Relaxed crystal structures

BaAg2Ge2 (P4/nmm), relaxed in r2SCAN:
{"group": "P4/nmm", "origin": 2, "cell": {"a": 4.604, "c": 10.915}, "sites": [["Ba", "2c", 0.25, 0.25, 0.2487], ["Ag", "2a", 0.75, 0.25, 0], ["Ag", "2c", 0.25, 0.25, 0.6272], ["Ge", "2b", 0.75, 0.25, 0.5], ["Ge", "2c", 0.25, 0.25, 0.8731]]}

BaAu2Ge2 (P4/nmm), relaxed in r2SCAN:
{"group": "P4/nmm", "origin": 2, "cell": {"a": 4.628, "c": 10.623}, "sites": [["Ba", "2c", 0.25, 0.25, 0.2491], ["Au", "2a", 0.75, 0.25, 0], ["Au", "2c", 0.25, 0.25, 0.6232], ["Ge", "2b", 0.75, 0.25, 0.5], ["Ge", "2c", 0.25, 0.25, 0.8735]]}

SrAu2Ge2 (I4/mmm), relaxed in r2SCAN:
{"group": "I4/mmm", "cell": {"a": 4.596, "c": 10.501}, "sites": [["Sr", "2a", 0, 0, 0], ["Ge", "4d", 0, 0.5, 0.25], ["Au", "4e", 0, 0, 0.3677]]}

CaAu2Sn2 (P4/nmm), relaxed in r2SCAN:
{"group": "P4/nmm", "origin": 2, "cell": {"a": 4.589, "c": 11.519}, "sites": [["Ca", "2c", 0.25, 0.25, 0.2315], ["Au", "2a", 0.75, 0.25, 0], ["Au", "2c", 0.25, 0.25, 0.6402], ["Sn", "2b", 0.75, 0.25, 0.5], ["Sn", "2c", 0.25, 0.25, 0.8687]]}

SrCu2Pb2 (P4/nmm), relaxed in r2SCAN:
{"group": "P4/nmm", "origin": 2, "cell": {"a": 4.674, "c": 10.903}, "sites": [["Sr", "2c", 0.25, 0.25, 0.2367], ["Cu", "2a", 0.75, 0.25, 0], ["Cu", "2c", 0.25, 0.25, 0.6355], ["Pb", "2b", 0.75, 0.25, 0.5], ["Pb", "2c", 0.25, 0.25, 0.8776]]}
